Relaxed crystal structures

CeNH (R-3m), relaxed in r2SCAN+rVV10:
{"group": "R-3m", "cell": {"a": 3.873, "c": 18.974}, "sites": [["Ce", "6c", 0, 0, 0.2416], ["N", "6c", 0, 0, 0.119], ["H", "6c", 0, 0, 0.3702]]}

NaCeNTe (P4/nmm), relaxed in r2SCAN+rVV10:
{"group": "P4/nmm", "origin": 2, "cell": {"a": 4.051, "c": 10.836}, "sites": [["N", "2a", 0.75, 0.25, 0], ["Ce", "2c", 0.25, 0.25, 0.0991], ["Te", "2c", 0.25, 0.25, 0.7083], ["Na", "2c", 0.25, 0.25, 0.4149]]}

Ce(NH2)N (P21/m), relaxed in r2SCAN+rVV10:
{"group": "P2_1/m", "cell": {"a": 6.121, "b": 3.855, "c": 4.437, "beta": 107.01}, "sites": [["Ce", "2e", 0.1864, 0.25, 0.325], ["N", "2e", 0.0403, 0.25, 0.7615], ["N", "2e", 0.5699, 0.25, 0.781], ["H", "2e", 0.4305, 0.25, 0.8647], ["H", "2e", 0.6933, 0.25, -0.0047]]}

Ce(NH2)N (P-1), no spin, relaxed in r2SCAN+rVV10:
{"group": "P-1", "cell": {"a": 3.828, "b": 4.362, "c": 6.501, "alpha": 107.86, "beta": 94.15, "gamma": 91.17}, "sites": [["Ce", "2i", 0.227, 0.1712, 0.3257], ["N", "2i", 0.244, 0.7388, 0.4597], ["N", "2i", 0.2677, 0.7465, 0.9324], ["H", "2i", 0.162, 0.5153, 0.8792], ["H", "2i", 0.4995, 0.2773, 0.989]]}

CsCe2N3 (P-3m1), relaxed in r2SCAN+rVV10:
{"group": "P-3m1", "cell": {"a": 3.641, "c": 9.836}, "sites": [["Cs", "1b", 0, 0, 0.5], ["Ce", "2d", "1/3", "2/3", 0.1522], ["N", "1a", 0, 0, 0], ["N", "2d", "1/3", "2/3", 0.7529]]}

Ce(NH2)N (P-3m1), no spin, relaxed in r2SCAN+rVV10:
{"group": "P-3m1", "cell": {"a": 3.714, "c": 5.011}, "sites": [["Ce", "1a", 0, 0, 0], ["N", "2d", "1/3", "2/3", 0.2096], ["H", "2d", "1/3", "2/3", 0.4151]]}

Ce2N3H (P3m1), no spin, relaxed in r2SCAN+rVV10:
{"group": "P3m1", "cell": {"a": 3.887, "c": 5.913}, "sites": [["Ce", "1b", "1/3", "2/3", 0.255], ["Ce", "1c", "2/3", "1/3", 0.7391], ["N", "1b", "1/3", "2/3", 0.632], ["N", "1c", "2/3", "1/3", 0.3393], ["N", "1a", 0, 0, 0.9739], ["H", "1a", 0, 0, 0.1474]]}

Ce2H(NH2)N2 (Pm), relaxed in r2SCAN+rVV10:
{"group": "Pm", "cell": {"a": 4.125, "b": 3.838, "c": 6.23, "beta": 104.81}, "sites": [["Ce", "1a", 0, 0, 0], ["Ce", "1b", 0.3587, 0.5, 0.629], ["N", "1a", 0.4295, 0, 0.8376], ["N", "1a", 0.479, 0, 0.3506], ["N", "1b", 0.9187, 0.5, 0.7866], ["H", "1b", 0.9654, 0.5, 0.2473], ["H", "2c", 0.629, 0.2055, 0.3284]]}

Ce4H(NH2)3N4 (Cm), relaxed in r2SCAN+rVV10:
{"group": "Cm", "cell": {"a": 8.343, "b": 7.868, "c": 6.391, "beta": 110.2}, "sites": [["Ce", "2a", 0, 0, 0], ["Ce", "2a", 0.4944, 0, 0.0186], ["Ce", "4b", 0.1539, 0.2542, 0.6438], ["N", "2a", 0.1964, 0, 0.8338], ["N", "2a", 0.7139, 0, 0.8688], ["N", "2a", 0.7218, 0, 0.4002], ["N", "4b", 0.4145, 0.2138, 0.2698], ["N", "4b", 0.4494, 0.2496, 0.8078], ["H", "2a", 0.166, 0, 0.401], ["H", "4b", 0.3032, 0.4019, 0.4001], ["H", "4b", 0.3185, 0.2808, 0.1557], ["H", "4b", 0.3476, 0.131, 0.3344]]}

Ce4H(NH2)3N4 (Pm), no spin, relaxed in r2SCAN+rVV10:
{"group": "Pm", "cell": {"a": 4.182, "b": 7.804, "c": 6.37, "beta": 109.08}, "sites": [["Ce", "1a", 0, 0, 0], ["Ce", "1b", 0.0009, 0.5, 0.0023], ["Ce", "2c", 0.6891, 0.2477, 0.3678], ["N", "1a", 0.0511, 0, 0.6199], ["N", "1a", 0.5677, 0, 0.1438], ["N", "1b", 0.5868, 0.5, 0.1707], ["N", "2c", 0.1129, 0.2478, 0.2071], ["N", "2c", 0.5974, 0.281, 0.7425], ["H", "1b", 0.9994, 0.5, 0.6008], ["H", "2c", 0.2174, 0.0985, 0.6243], ["H", "2c", 0.4074, 0.3686, 0.6709], ["H", "2c", 0.5109, 0.2284, 0.8613]]}

Ce4H(NH2)3N4 (Pm), relaxed in PBEsol:
{"group": "Pm", "cell": {"a": 4.141, "b": 7.758, "c": 6.344, "beta": 109.45}, "sites": [["Ce", "1a", -0.0038, 0, -0.0059], ["Ce", "1b", 0, 0.5, 0], ["Ce", "2c", 0.6929, 0.2463, 0.3678], ["N", "1a", 0.0533, 0, 0.6162], ["N", "1a", 0.5685, 0, 0.1424], ["N", "1b", 0.5889, 0.5, 0.1701], ["N", "2c", 0.112, 0.2476, 0.202], ["N", "2c", 0.5907, 0.2805, 0.7367], ["H", "1b", 1.0058, 0.5, 0.598], ["H", "2c", 0.2274, 0.1005, 0.6264], ["H", "2c", 0.3951, 0.3702, 0.6649], ["H", "2c", 0.5168, 0.2342, 0.8674]]}

Ce4H(NH2)3N4 (P1), relaxed in PBEsol:
{"group": "P1", "cell": {"a": 4.152, "b": 7.757, "c": 6.338, "alpha": 90.61, "beta": 109.46, "gamma": 89.72}, "sites": [["Ce", "1a", 0, 0, 0], ["Ce", "1a", 0.0029, 0.5104, 0.0058], ["Ce", "1a", 0.6924, 0.2556, 0.3711], ["Ce", "1a", 0.6979, 0.7578, 0.376], ["N", "1a", 0.5735, 0.0066, 0.1509], ["N", "1a", 0.5898, 0.5081, 0.1739], ["N", "1a", 0.1099, 0.2545, 0.2022], ["N", "1a", 0.1223, 0.7614, 0.2197], ["N", "1a", 0.615, 0.7309, 0.7466], ["N", "1a", 0.0631, 0.0143, 0.62], ["N", "1a", 0.5936, 0.2927, 0.7411], ["H", "1a", 0.0093, 0.5088, 0.6043], ["H", "1a", 0.4563, 0.8232, 0.7808], ["H", "1a", 0.4374, 0.6309, 0.6906], ["H", "1a", 0.2446, 0.1127, 0.6791], ["H", "1a", 0.1749, 0.9568, 0.5121], ["H", "1a", 0.3844, 0.374, 0.6659], ["H", "1a", 0.5471, 0.2579, 0.8862]]}

Ce(NH2)N (P21), no spin, relaxed in r2SCAN+rVV10:
{"group": "P2_1", "cell": {"a": 6.593, "b": 3.927, "c": 4.27, "beta": 113.37}, "sites": [["Ce", "2a", 0.1805, 0.25, 0.3572], ["N", "2a", 0.0271, 0.2663, 0.7593], ["N", "2a", 0.5761, 0.3054, 0.7836], ["H", "2a", 0.541, 0.5009, 0.9149], ["H", "2a", 0.6901, 0.1742, 0.9841]]}

Ce4H(NH2)3N4 (Cm), relaxed in PBEsol:
{"group": "Cm", "cell": {"a": 12.685, "b": 7.777, "c": 4.138, "beta": 109.34}, "sites": [["Ce", "2a", 0.5028, 0, 1.0037], ["Ce", "2a", -0.003, 0, -0.004], ["Ce", "4b", 0.185, 0.2444, 0.6931], ["N", "2a", 0.3127, 0, 0.0546], ["N", "2a", 0.079, 0, 0.5787], ["N", "2a", 0.5798, 0, 0.579], ["N", "4b", 0.1018, 0.2505, 0.1118], ["N", "4b", 0.3676, 0.281, 0.5872], ["H", "2a", 0.797, 0, 0.0009], ["H", "4b", 0.3163, 0.1002, 0.2274], ["H", "4b", 0.3326, 0.3697, 0.3894], ["H", "4b", 0.4344, 0.2352, 0.5203]]}

Ce4H(NH2)3N4 (Cm), relaxed in PBEsol:
{"group": "Cm", "cell": {"a": 8.32, "b": 7.761, "c": 6.324, "beta": 109.52}, "sites": [["Ce", "2a", 0, 0, 0], ["Ce", "2a", 0.5031, 0, 0.0077], ["Ce", "4b", 0.1546, 0.2531, 0.6332], ["N", "2a", 0.2087, 0, 0.8465], ["N", "2a", 0.7162, 0, 0.8461], ["N", "2a", 0.4692, 0, 0.3857], ["N", "4b", 0.7052, 0.2238, 0.2619], ["N", "4b", 0.9443, 0.2458, 0.7967], ["H", "2a", 0.0129, 0, 0.3993], ["H", "4b", 0.8841, 0.3997, 0.3814], ["H", "4b", 0.7444, 0.2741, 0.135], ["H", "4b", 0.8017, 0.1335, 0.3322]]}

Ce4H(NH2)3N4 (Cm), relaxed in r2SCAN+rVV10:
{"group": "Cm", "cell": {"a": 12.743, "b": 7.817, "c": 4.181, "beta": 108.99}, "sites": [["Ce", "2a", 0.5045, 0, 0.006], ["Ce", "2a", 0.9982, 0, 0.9973], ["Ce", "4b", 0.1843, 0.2449, 0.6888], ["N", "2a", 0.3138, 0, 0.0529], ["N", "2a", 0.0796, 0, 0.5773], ["N", "2a", 0.5788, 0, 0.5764], ["N", "4b", 0.1038, 0.2508, 0.1123], ["N", "4b", 0.3704, 0.2811, 0.5955], ["H", "2a", 0.7979, 0, 0.995], ["H", "4b", 0.3148, 0.0984, 0.218], ["H", "4b", 0.3351, 0.3679, 0.4037], ["H", "4b", 0.4309, 0.2287, 0.5137]]}

Ce4H(NH2)3N4 (Cm), relaxed in r2SCAN:
{"group": "Cm", "cell": {"a": 12.807, "b": 7.852, "c": 4.201, "beta": 108.85}, "sites": [["Ce", "2a", 0.5045, 0, 0.006], ["Ce", "2a", 0.997, 0, 0.9931], ["Ce", "4b", 0.182, 0.2449, 0.6834], ["N", "2a", 0.3133, 0, 0.0475], ["N", "2a", 0.0784, 0, 0.5742], ["N", "2a", 0.5775, 0, 0.5733], ["N", "4b", 0.1022, 0.2508, 0.1086], ["N", "4b", 0.3683, 0.283, 0.5959], ["H", "2a", 0.7958, 0, 0.992], ["H", "4b", 0.3128, 0.0979, 0.2095], ["H", "4b", 0.3346, 0.369, 0.4043], ["H", "4b", 0.4262, 0.2255, 0.5121]]}
